Relaxed structures: MoSn on amorphous Al2O3

The learned potential PET-MAD made the oxide and the electrode by melting and quenching. DFT then relaxed the atoms toward forces of 0.1 eV/Å.

A periodic stack of oxide and electrode (Al58Mo29O87Sn28), relaxed in r2SCAN:
202
Lattice="10.5 0 0 0 10.5 0 0 0 28.6199" pbc="T T T"
O 8.715 2.658 0.126
O 0.636 6.966 0.291
O 4.232 10.477 0.341
Al 1.413 3.292 0.408
O 6.264 6.951 0.37
O 8.669 8.587 0.399
O 8.869 6.055 0.476
Al 8.259 10.4 0.492
O 3.208 2.808 0.605
Al 4.548 1.61 0.661
O 1.643 9.717 1.042
O 10.498 4.229 1.062
Al 4.945 6.026 1.069
Al 7.267 8.02 1.295
O 0.804 1.755 1.394
O 3.336 6.649 1.393
O 6.779 9.648 1.506
Al 10.288 5.891 1.649
Al 9.01 2.595 1.887
O 8.403 0.897 1.986
O 5.658 1.693 2.03
O 7.665 3.715 2.434
O 5.618 5.281 2.468
Al 6.74 0.362 2.769
Al 1.847 9.755 2.76
O 0.977 6.466 2.861
O 7.22 7.282 2.899
Al 7.512 5.425 3.048
Al 2.661 6.765 2.997
Al 0.821 1.548 3.176
Al 6.271 2.882 3.187
O 9.252 5.779 3.25
O 2.526 0.773 3.395
O 10.039 2.77 3.353
O 0.247 10.293 3.444
O 2.601 8.414 3.666
O 3.197 5.445 4.003
O 5.892 9.697 4.03
O 7.027 1.565 4.146
O 4.937 3.418 4.2
Al 5.018 5.218 4.156
Al 6.439 8.013 4.294
Al 10.482 6.402 4.354
O 6.88 4.994 4.667
O 5.123 6.925 4.784
O 1.214 2.195 5.031
Al 10.37 3.329 4.997
O 0.3 7.964 5.146
Al 10.441 9.738 5.092
Al 2.457 0.998 5.176
O 0.663 4.962 5.255
Al 2.309 8.456 5.508
Al 2.452 5.171 5.627
Al 5.166 10.301 5.583
O 4.108 1.246 5.726
O 7.458 8.097 5.711
O 9.059 0.034 5.827
Al 7.663 1.572 5.804
O 8.854 3.008 5.829
O 1.588 10.065 5.795
Al 4.744 2.925 5.9
O 4.044 9.012 6.038
Al 7.572 4.262 6.153
O 2.727 6.855 6.223
O 3.567 4.102 6.368
O 6.62 0.189 6.496
O 6.431 2.909 6.472
Al 4.486 7.322 6.455
Al 7.922 9.507 6.733
O 8.189 5.524 7.085
Al 7.391 7.015 7.28
O 5.688 6.917 7.559
O 8.251 8.392 8.03
Sn 7.821 0.908 9.494
Sn 3.614 8.414 9.745
Sn 4.617 1.056 9.8
Sn 9.656 8.813 9.759
Sn 10.422 5.851 10.135
Sn 1.902 2.783 10.479
Sn 9.245 3.025 10.818
Sn 1.68 10.287 11.027
Sn 2.818 5.778 11.443
Mo 4.407 3.397 11.61
Sn 8.189 7.216 11.719
Sn 5.611 9.4 11.768
Mo 6.443 1.865 11.91
Sn 9.002 0.232 12.262
Sn 6.606 4.847 12.415
Mo 0.363 4.442 12.702
Mo 3.094 8.316 12.697
Mo 3.686 0.909 12.835
Mo 0.531 6.986 12.901
Mo 0.647 1.803 13.023
Mo 2.739 3.484 13.439
Mo 8.277 2.866 13.53
Mo 1.22 9.66 13.787
Mo 6.256 7.511 13.867
Mo 6.759 0.224 13.976
Mo 4.319 5.537 14.002
Mo 8.915 5.629 14.121
Mo 8.792 8.582 14.134
Mo 5.227 2.497 14.23
Mo 4.291 9.815 14.63
Mo 2.672 7.478 14.923
Mo 1.364 5.246 15.013
Mo 9.697 0.344 15.161
Mo 10.42 2.934 15.193
Mo 2.239 1.398 15.322
Mo 6.419 4.784 15.288
Mo 10.487 7.647 15.691
Sn 7.421 2.108 16.099
Mo 7.718 7.126 16.058
Mo 6.792 9.537 16.15
Sn 3.81 3.843 16.285
Mo 1.672 9.695 16.34
Sn 4.901 7.25 16.463
Sn 9.451 5.062 16.786
Sn 4.465 0.493 17.077
Mo 9.26 9.468 17.163
Mo 1.294 3.705 17.314
Sn 1.998 6.561 17.674
Sn 10.337 1.411 17.798
Sn 6.71 5.125 18.173
Sn 7.315 0.638 18.643
Sn 6.636 8.136 18.801
Sn 2.523 1.578 18.907
Sn 9.527 7.236 18.872
Sn 1.26 9.27 19.126
Sn 5.326 2.658 19.446
Sn 0.136 4.445 19.741
O 1.875 6.189 21.211
O 4.721 4.986 21.264
O 9.596 7.707 21.334
O 5.686 2.029 21.511
O 7.451 4.227 21.88
Al 6.245 5.505 21.872
Al 3.332 5.7 22.009
Al 0.555 7.008 21.987
O 6.72 7.159 21.967
O 7.198 9.551 22.186
Al 6.409 0.593 22.285
Al 9.209 4.311 22.322
Al 8.24 8.123 22.296
O 3.994 7.287 22.846
Al 5.576 8.429 22.76
Al 6.08 3.165 22.877
O 4.935 10.168 22.944
O 10.385 5.566 22.962
O 1.192 8.044 23.297
O 2.698 4.684 23.441
O 7.128 1.723 23.483
O 5.863 4.907 23.649
O 9.204 3.452 23.811
O 4.656 2.468 24.008
O 8.869 7.869 23.968
Al 4.24 0.638 24.209
Al 1.045 5.057 24.218
Al 2.708 7.482 24.187
O 6.196 7.945 24.346
Al 2.935 3.151 24.534
O 2.588 1.155 24.596
Al 8.242 2.366 24.693
Al 5.614 6.278 24.717
Al 10.497 7.867 24.802
O 1.242 3.5 25.022
O 3.11 9.035 25.133
O 1.298 6.567 25.155
O 4.022 6.641 25.388
Al 7.752 7.905 25.395
O 0.269 9.625 25.359
Al 1.895 10.303 25.534
O 5.156 0.649 25.741
O 9.502 1.593 25.697
Al 5.253 2.427 25.924
O 7.004 2.707 25.949
O 7.835 9.687 25.871
O 6.85 6.367 26.046
O 3.793 3.442 26.1
Al 0.092 2.978 26.243
Al 4.106 8.095 26.348
Al 9.421 10.409 26.263
O 9.385 7.604 26.393
Al 6.318 10.202 26.706
O 9.796 4.391 26.773
O 5.538 8.719 26.982
O 1.996 10.471 27.276
O 0.965 2.3 27.612
Al 6.438 5.8 27.623
O 3.009 7.916 27.733
Al 7.168 2.568 27.8
Al 3.757 3.85 27.823
O 7.144 0.706 27.912
O 5.299 2.531 27.871
O 9.771 0.06 28.004
O 7.264 4.37 28.001
O 4.77 5.274 28.099
Al 9.61 7.401 28.112
O 2.216 4.779 28.168
Al 9.047 4.394 28.313
Al 0.837 0.696 28.521
Al 2.259 6.496 28.492
Al 2.921 9.547 28.466

A periodic stack of oxide and electrode (Al58Mo29O87Sn28), relaxed in r2SCAN:
202
Lattice="10.5 0 0 0 10.5 0 0 0 28.2366" pbc="T T T"
O 9.859 0.841 0.054
O 2.277 1.585 0.323
O 7.077 2.342 0.312
O 6.752 7.405 0.577
Al 2.089 7.786 0.79
O 2.109 9.612 0.766
Al 8.195 1.069 0.867
O 4.025 7.848 1.021
Al 0.238 9.777 0.997
O 5.046 3.498 1.125
Al 6.87 4.016 1.185
O 0.222 2.988 1.28
Al 1.333 4.476 1.33
O 2.166 6.172 1.565
Al 2.333 0.61 1.749
O 0.42 8.09 1.703
O 10.264 5.208 1.989
Al 7.085 7.081 2.317
O 8.56 0.502 2.439
O 6.552 5.419 2.357
O 0.754 0.309 2.493
O 7.886 3.445 2.513
Al 9.621 3.631 2.505
Al 4.076 3.15 2.556
O 2.565 4.049 2.714
Al 10.361 6.791 2.72
Al 4.374 8.049 2.732
O 3.602 1.39 2.813
O 8.656 7.179 3.13
O 6.079 8.325 3.12
Al 2.567 5.756 3.216
Al 9.884 0.824 3.502
O 4.028 6.582 3.683
O 3.532 9.282 3.673
O 9.977 2.58 3.899
Al 6.958 4.372 3.928
O 5.096 3.579 3.954
O 1.098 6.347 3.964
Al 4.093 0.389 4.175
O 8.848 4.95 4.563
O 5.812 0.304 4.673
Al 6.299 9.073 4.781
O 6.639 5.988 4.898
Al 8.336 6.67 4.908
O 9.76 0.003 5.059
O 7.37 3.032 5.186
Al 9.148 3.377 5.279
Al 4.98 6.451 5.266
O 7.778 8.447 5.38
Al 4.243 3.632 5.548
O 2.652 2.832 5.576
Al 3.266 8.834 5.624
O 9.848 7.271 5.737
O 4.962 8.209 5.656
O 3.27 0.119 5.762
Al 6.504 1.621 5.833
Al 0.938 6.468 5.756
Al 9.392 8.962 5.936
O 2.108 7.706 6.026
O 4.195 5.219 6.11
O 0.838 4.874 6.383
O 4.926 2.211 6.47
O 10.069 2.496 6.538
Al 9.403 0.845 6.738
Al 1.249 3.254 6.711
O 7.686 0.847 6.758
Al 3.238 1.565 6.777
O 9.898 9.778 7.396
O 2.019 2.125 7.873
Sn 2.406 8.779 9.005
Sn 7.311 8.082 9.312
Sn 2.77 5.732 9.476
Mo 10.318 9.732 9.495
Sn 10.009 6.495 9.553
Sn 0.501 1.868 9.853
Sn 7.914 0.451 10.027
Sn 6.727 3.626 10.018
Sn 4.193 10.19 10.743
Mo 0.597 4.364 11.131
Mo 7.665 5.98 11.206
Sn 4.979 6.748 11.408
Mo 9.337 8.613 11.364
Mo 1.46 7.4 11.501
Mo 1.548 10.291 11.704
Sn 2.726 2.462 11.762
Mo 6.178 1.416 11.931
Mo 6.409 9.319 11.977
Mo 2.692 5.333 12.399
Sn 8.475 3.352 12.474
Mo 5.312 3.931 12.5
Mo 9.429 0.536 12.616
Mo 9.841 6.081 12.701
Mo 3.294 8.449 12.988
Mo 0.633 3.69 13.539
Mo 6.885 5.73 13.54
Mo 0.434 8.754 13.48
Mo 4.313 0.795 13.561
Sn 8.115 8.305 13.849
Mo 1.452 0.957 14.035
Mo 7.299 0.699 14.065
Mo 1.462 6.276 14.492
Mo 5.47 9.034 14.526
Mo 6.417 3.092 14.572
Sn 3.354 3.358 14.718
Sn 4.274 6.413 14.745
Mo 8.927 5.114 15.036
Mo 9.415 2.317 15.1
Mo 2.373 9.23 15.168
Mo 9.69 10.245 15.336
Mo 9.949 7.385 15.703
Mo 6.802 6.8 15.919
Sn 5.521 0.931 16.287
Mo 7.456 9.287 16.412
Sn 0.62 4.223 16.511
Sn 1.02 1.092 16.936
Sn 7.318 3.815 17.172
Sn 1.869 7.279 17.256
Sn 4.58 8.668 17.271
Sn 3.616 3.63 17.735
Sn 8.527 1.167 17.751
Sn 9.052 5.862 18.114
Sn 10.055 9.072 18.136
Sn 3.453 0.752 18.347
Sn 5.28 5.906 18.279
Sn 7.218 8.042 18.953
Sn 1.512 5.15 19.204
Al 3.295 0.487 21.124
O 4.638 1.766 21.202
O 7.729 8.402 21.233
O 7.553 0.853 21.335
O 2.179 9.704 21.42
O 9.975 3.317 21.559
O 4.618 4.423 21.625
O 9.967 0.555 21.696
O 2.244 1.97 21.677
Al 8.92 1.981 21.832
Al 8.596 9.826 21.858
O 4.789 9.934 21.88
Al 5.897 0.846 21.961
Al 3.693 3.032 22.031
Al 0.727 9.955 22.235
Al 1.015 3.093 22.311
Al 7.334 7.096 22.305
O 5.515 7.13 22.362
O 7.265 5.264 22.615
O 10.021 8.701 22.57
O 2.197 4.346 22.704
Al 5.451 5.389 22.682
Al 4.625 8.557 22.916
O 8.344 2.497 23.497
O 6.078 1.368 23.612
O 8.174 10.05 23.601
Al 8.182 4.256 23.798
O 3.932 2.859 23.894
O 7.941 7.404 23.919
O 3.209 8.491 24.045
O 1.054 10.372 23.995
O 0.652 2.656 24.065
Al 3.189 4.436 24.131
Al 9.233 8.638 24.188
O 4.743 5.339 24.365
O 5.578 8.891 24.415
Al 7.693 1.036 24.478
O 9.592 4.861 24.697
Al 1.71 8.97 24.83
Al 0.405 1.181 24.97
Al 5.051 1.921 24.96
O 0.234 8.053 25.128
Al 0.507 3.984 25.208
Al 6.885 8.048 25.189
O 7.265 4.37 25.368
O 2.068 4.854 25.448
Al 4.156 9.353 25.441
O 3.989 0.636 25.547
O 9.285 0.779 25.562
O 6.571 1.051 25.932
Al 5.612 5.007 25.932
O 8.265 8.842 25.924
O 6.471 6.709 26.323
O 2.542 9.404 26.336
O 1.376 1.467 26.385
O 5.053 3.288 26.378
Al 8.755 4.563 26.436
O 10.142 3.461 26.724
Al 0.05 7.528 26.805
O 5.221 8.921 26.901
O 9.293 6.307 26.996
Al 8.996 10.161 26.958
Al 2.859 0.631 27.051
Al 2.567 5.463 27.081
O 4.301 5.927 27.138
Al 6.04 10.479 27.23
O 1.634 6.983 27.419
Al 7.69 6.56 27.62
O 10.161 8.994 27.682
Al 0.686 2.344 27.889
Al 5.372 2.478 27.933
Al 5.106 7.412 27.869
O 4.692 0.861 27.985
O 1.916 4.143 27.975
O 7.553 4.829 27.956
O 7.554 10.254 28.079

A periodic stack of oxide and electrode (Al58Mo29O87Sn28), relaxed in r2SCAN:
202
Lattice="10.5 0 0 0 10.5 0 0 0 28.6158" pbc="T T T"
O 8.285 8.357 0.252
O 0.576 0.609 0.406
O 6.031 10.48 0.469
O 8.236 1.825 0.608
O 5.715 7.355 0.628
Al 6.454 5.794 0.812
Al 9.385 7.108 0.914
Al 6.605 8.821 0.859
Al 9.766 1.346 1.285
Al 2.082 1.309 1.415
Al 3.376 5.917 1.368
O 4.938 4.927 1.477
Al 1.906 8.604 1.606
O 8.024 6.243 1.765
Al 7.076 0.845 1.852
O 0.399 7.526 1.89
O 3.128 2.635 2.121
O 5.991 2.093 2.342
O 3.193 7.52 2.315
O 2.248 10.23 2.344
O 0.578 1.996 2.449
Al 4.82 3.32 2.438
O 2.108 5.105 2.399
O 6.874 9.532 2.519
O 8.85 0.704 2.691
Al 0.941 6.234 3.138
Al 8.179 5.837 3.448
Al 2.406 3.512 3.508
O 9.925 5.442 3.63
Al 10.091 1.262 3.797
O 4.123 4.017 3.962
O 7.221 4.502 3.974
Al 2.278 0.125 4.078
Al 3.529 7.649 4.149
Al 6.803 8.834 4.104
O 8.015 7.451 4.284
O 1.633 7.255 4.415
O 5.398 7.796 4.38
O 2.642 1.787 4.552
O 0.556 10.455 4.582
O 9.611 2.565 4.813
O 1.389 4.287 4.787
O 3.293 9.365 4.763
Al 10.1 4.276 5.055
O 3.783 6.399 5.51
O 6.821 10.061 5.494
Al 4.311 4.693 5.552
Al 7.241 4.192 5.696
O 5.383 2.209 5.799
O 8.747 5.283 5.945
Al 8.543 7.065 5.945
Al 3.681 1.991 6.015
Al 5.423 7.019 6.054
Al 1.185 7.323 6.145
O 5.865 5.209 6.24
O 9.987 8.029 6.157
Al 0.144 9.726 6.199
Al 6.653 1.236 6.439
O 7.768 2.657 6.574
O 3.273 3.669 6.6
Al 1.643 4.332 6.624
Al 3.353 9.506 6.575
Al 9.512 2.193 6.659
O 9.699 0.488 6.833
O 0.118 3.534 6.837
O 7.083 7.604 6.781
O 1.682 8.926 6.787
O 3.373 0.638 7.009
O 4.782 8.528 6.996
O 1.371 5.945 7.088
Al 6.433 9.232 7.09
O 6.65 0.226 7.953
Sn 9.666 1.957 9.627
Sn 3.673 7.214 9.818
Sn 2.198 2.748 10.005
Sn 0.069 6.434 10.003
Mo 6.798 10.468 10.244
Sn 3.912 0.46 10.365
Sn 6.729 7.49 10.354
Sn 9.304 9.028 10.409
Sn 6.098 2.735 10.609
Sn 3.734 4.846 11.353
Sn 1.857 8.632 11.541
Sn 8.988 3.899 11.655
Mo 8.418 0.894 11.883
Mo 4.893 8.831 11.999
Mo 6.439 5.166 12.202
Sn 0.823 1.52 12.35
Mo 8.7 6.733 12.339
Mo 5.732 0.653 12.667
Mo 3.627 2.4 12.73
Mo 7.463 8.967 12.861
Sn 0.862 6.157 12.971
Mo 10.195 9.492 13.198
Mo 6.833 2.89 13.373
Mo 3.667 6.967 13.355
Mo 3.09 10.291 13.43
Mo 2.715 4.33 14.028
Mo 6.24 6.996 14.094
Mo 9.524 2.185 14.511
Sn 8.363 5.031 14.56
Mo 7.602 0.579 14.671
Mo 5.248 4.559 14.68
Mo 9.522 7.615 14.716
Mo 1.974 8.332 14.791
Mo 5.048 9.327 14.802
Mo 4.801 1.827 15.088
Sn 1.915 1.834 15.195
Sn 10.23 10.18 15.924
Mo 7.518 2.94 16.042
Mo 7.485 8.813 15.989
Sn 0.898 5.936 16.061
Mo 3.886 6.503 16.064
Mo 3.142 10.055 16.363
Mo 6.615 6.334 16.527
Mo 2.929 4.156 16.622
Mo 6.152 0.55 16.862
Sn 10.318 2.978 17.208
Mo 5.397 4.05 17.205
Sn 9.354 7.43 17.776
Sn 5.136 8.531 17.821
Sn 3.848 1.778 17.997
Sn 2.034 8.051 18.104
Sn 1.156 0.469 18.547
Sn 8.214 4.766 18.455
Sn 7.698 9.659 18.802
Sn 7.005 2.158 18.997
Sn 3.019 5.45 19.099
Sn 5.818 6.132 19.542
Al 8.36 9.777 21.545
O 10.021 8.905 21.55
O 9.347 0.745 21.707
Al 7.979 1.956 21.774
O 6.506 5.917 21.85
O 2.25 9.802 21.834
O 6.974 0.388 22.03
O 4.483 1.251 22.04
O 2.858 6.519 21.954
O 1.128 1.716 22.107
O 6.681 3.272 22.065
O 4.913 8.661 22.122
Al 0.513 10.357 22.128
O 9.288 5.904 22.281
Al 3.056 8.268 22.286
O 9.047 3.295 22.36
O 3.374 3.478 22.363
Al 2.803 1.561 22.493
Al 7.839 4.773 22.456
Al 9.453 7.603 22.543
O 7.776 8.342 22.521
Al 5.067 2.892 22.565
Al 6.219 7.477 22.578
Al 5.404 10.339 22.602
Al 2.603 5.052 22.897
Al 0.16 2.944 22.963
O 0.896 4.569 23.293
O 0.499 9.994 23.906
O 2.801 8.054 24.046
Al 9.977 5.58 24.075
O 10.384 7.353 24.066
O 2.768 1.213 24.238
O 8.031 5.217 24.245
O 5.181 2.745 24.322
O 5.765 7.195 24.29
O 5.198 10.346 24.345
O 3.526 5.303 24.471
O 0.126 2.304 24.614
Al 4.016 6.999 24.849
Al 1.163 8.431 24.866
Al 1.201 0.724 24.989
Al 4.318 1.339 25.148
Al 6.885 6.115 25.279
Al 4.548 4.068 25.372
O 10.276 5.027 25.826
Al 5.352 9.414 25.901
O 5.661 5.175 26.026
O 1.773 9.724 26.014
O 3.62 2.818 26.186
Al 0.003 3.147 26.203
O 1.585 7.082 26.237
O 4.217 8.011 26.336
O 8.098 6.715 26.46
O 6.915 9.143 26.479
O 4.583 0.337 26.627
O 1.013 1.485 26.682
O 9.899 9.259 26.949
O 8.929 3.343 27.027
Al 8.373 8.466 27.034
Al 8.843 5.215 27.174
Al 2.389 2.459 27.324
Al 1.099 5.685 27.273
Al 2.756 7.827 27.345
O 1.341 3.885 27.37
Al 0.823 10.102 27.504
O 5.923 2.474 27.816
Al 7.515 2.992 28.084
Al 4.981 1.092 28.159
O 10.071 6.027 28.265
O 7.437 4.779 28.352
O 2.643 6.282 28.381
O 2.005 8.946 28.501
O 3.162 1.442 28.557

A periodic stack of oxide and electrode (Al58Mo29O87Sn28), relaxed in r2SCAN:
202
Lattice="10.5 0 0 0 10.5 0 0 0 28.1885" pbc="T T T"
O 8.671 5.547 0.023
O 8.004 0.078 0.255
O 7.797 2.699 0.426
Al 4.65 4.85 0.511
Al 7.406 6.743 0.648
O 5.075 3.083 0.749
O 5.64 6.241 0.769
O 2.926 5.014 0.987
O 4.346 0.413 1.087
O 3.498 8.213 1.09
O 0.401 6.094 1.323
Al 1.853 7.316 1.254
Al 2.678 9.883 1.291
Al 0.509 1.813 1.394
O 6.752 8.257 1.632
Al 6.654 2.893 1.699
Al 8.273 0.388 1.926
O 1.336 3.231 1.893
Al 5.048 7.752 1.934
O 1.919 0.855 1.985
O 1.221 8.865 2.003
O 8.138 6.384 2.315
O 9.621 1.471 2.435
O 6.74 1.193 2.491
Al 1.881 4.828 2.52
O 8.983 9.435 2.591
Al 5.128 0.463 2.679
Al 9.811 5.978 2.738
O 6.457 4.16 2.835
O 2.313 6.565 2.875
Al 7.948 8.08 2.959
Al 2.491 2.216 3.118
O 4.964 9.278 3.11
O 4.932 6.722 3.464
Al 0.174 8.922 3.489
O 3.061 3.896 3.554
O 4.074 1.458 3.684
O 0.32 4.891 3.684
Al 6.169 5.489 3.903
O 9.663 7.422 3.852
Al 10.087 1.373 4.136
O 1.248 1.898 4.358
Al 3.054 7.053 4.394
O 7.212 8.125 4.609
Al 5.56 8.855 4.739
O 10.244 10.197 4.666
O 1.561 8.261 4.846
O 8.741 1.96 5.083
O 7.609 5.577 5.087
Al 3.636 4.266 5.19
O 5.796 0.043 5.307
O 5.292 4.81 5.363
Al 0.751 4.93 5.411
O 2.483 5.623 5.446
Al 8.672 7.041 5.432
Al 4.455 1.414 5.489
O 4.04 8.224 5.462
Al 7.211 1.117 5.78
O 6.025 2.411 5.844
O 2.978 0.408 6.049
Al 6.848 4.049 5.981
Al 1.709 1.88 6.113
O 3.312 2.788 6.058
O 10.258 6.172 6.12
Al 2.674 9.199 6.108
O 0.587 3.451 6.326
Al 0.566 7.701 6.419
O 9.441 8.421 6.431
Al 9.658 10.185 6.408
O 0.222 1.08 6.844
Al 9.529 2.581 6.781
O 8.156 0.329 6.96
O 8.149 3.636 7.016
O 1.672 8.581 7.375
Sn 9.224 2.787 9.612
Sn 3.889 7.893 9.62
Sn 6.794 0.692 9.713
Sn 6.866 8.244 9.681
Sn 3.855 0.595 9.789
Sn 8.435 5.635 10.271
Sn 9.893 8.299 10.541
Sn 1.677 3.032 10.57
Sn 3.536 5.24 10.621
Sn 6.056 3.66 10.687
Mo 5.94 6.391 11.762
Sn 10.457 0.727 11.885
Sn 2.057 8.902 11.935
Mo 5.034 9.329 11.934
Mo 7.692 9.637 12.114
Mo 7.933 1.835 12.166
Mo 9.599 3.77 12.271
Sn 1.072 5.879 12.329
Mo 2.866 1.079 12.446
Mo 5.336 1.375 12.406
Mo 8.987 6.759 12.891
Mo 4.287 3.875 13.148
Mo 3.785 6.988 13.105
Mo 7.384 4.798 13.179
Mo 1.249 2.901 13.508
Mo 6.624 7.825 13.695
Mo 9.247 1.618 14.298
Sn 9.409 9.143 14.335
Mo 4.051 9.451 14.29
Mo 1.351 0.082 14.42
Mo 6.603 0.134 14.367
Mo 2.503 4.926 14.595
Mo 1.511 7.738 14.585
Mo 10.21 4.733 14.668
Mo 3.69 1.814 14.819
Mo 5.361 5.727 14.851
Sn 6.411 2.913 15.033
Sn 8.086 6.365 15.581
Mo 1.338 2.577 15.996
Mo 3.476 7.082 16.134
Mo 5.743 8.331 16.136
Mo 3.956 4.074 16.372
Mo 2.71 10.041 16.374
Mo 5.337 0.627 16.484
Mo 1.16 5.258 16.677
Sn 9.23 3.32 16.926
Sn 7.925 10.251 17.019
Sn 1.037 7.976 17.546
Sn 0.22 0.5 17.717
Sn 5.804 5.685 17.873
Sn 3.391 1.756 18.111
Sn 6.581 2.641 18.304
Sn 9.325 6.068 18.419
Sn 4.279 8.85 18.531
Sn 3.03 6.016 18.905
Sn 7.189 8.098 18.947
Sn 1.292 3.498 18.953
O 9.388 5.846 20.652
O 10.408 0.415 21.157
O 2.796 0.21 21.468
Al 10.09 7.15 21.635
O 1.1 8.136 21.637
O 7.683 1.628 21.745
Al 1.215 9.959 21.674
Al 8.886 4.585 21.776
Al 9.367 1.467 21.99
O 10.011 3.222 22.002
O 7.181 4.316 22.015
O 4.8 2.769 22.115
Al 3.401 1.627 22.216
Al 6.545 2.701 22.411
O 8.909 8.097 22.412
O 0.684 5.818 22.518
O 6.132 7.155 22.503
O 2.437 3.117 22.587
Al 0.947 3.993 22.736
Al 2.003 7.067 22.903
O 3.275 5.732 22.986
Al 3.97 4.082 23.132
O 3.449 8.178 23.086
Al 7.384 8.305 23.191
Al 7.059 5.747 23.297
O 8.844 5.441 23.38
Al 4.638 6.86 23.479
O 1.346 10.122 23.5
O 3.889 0.804 23.802
O 9.332 0.955 23.777
O 5.51 5.002 23.775
Al 3.071 9.735 23.779
O 6.858 9.812 23.761
O 6.47 2.063 24.184
Al 7.638 0.697 24.356
O 0.581 4.242 24.439
Al 10.298 5.897 24.378
Al 0.245 0.358 24.627
O 1.062 7.247 24.565
O 7.352 7.158 24.595
O 4.102 3.415 24.841
Al 4.835 1.823 24.897
O 4.751 6.761 25.322
O 0.903 1.763 25.549
O 3.002 9.14 25.476
Al 4.958 4.932 25.574
Al 0.167 3.361 25.876
O 9.613 5.799 26.003
Al 6.358 7.256 26.042
Al 1.419 8.31 26.002
O 7.903 0.465 26.116
O 0.46 9.84 26.069
O 8.955 3.131 26.312
O 6.591 5.229 26.338
O 4.662 1.048 26.518
Al 8.253 4.766 26.682
O 5.638 9.035 26.683
Al 4.065 9.801 26.707
Al 1.297 0.802 27.029
O 3.99 4.639 27.05
O 0.835 4.372 27.221
Al 7.297 9.573 27.196
O 7.595 7.791 27.319
Al 8.559 1.63 27.451
O 1.209 7.319 27.51
O 2.547 2.269 27.707
Al 10.432 5.949 27.684
O 2.529 10.156 27.697
Al 2.439 4.037 27.75
O 10.399 1.388 27.995
Al 4.191 1.754 28.118
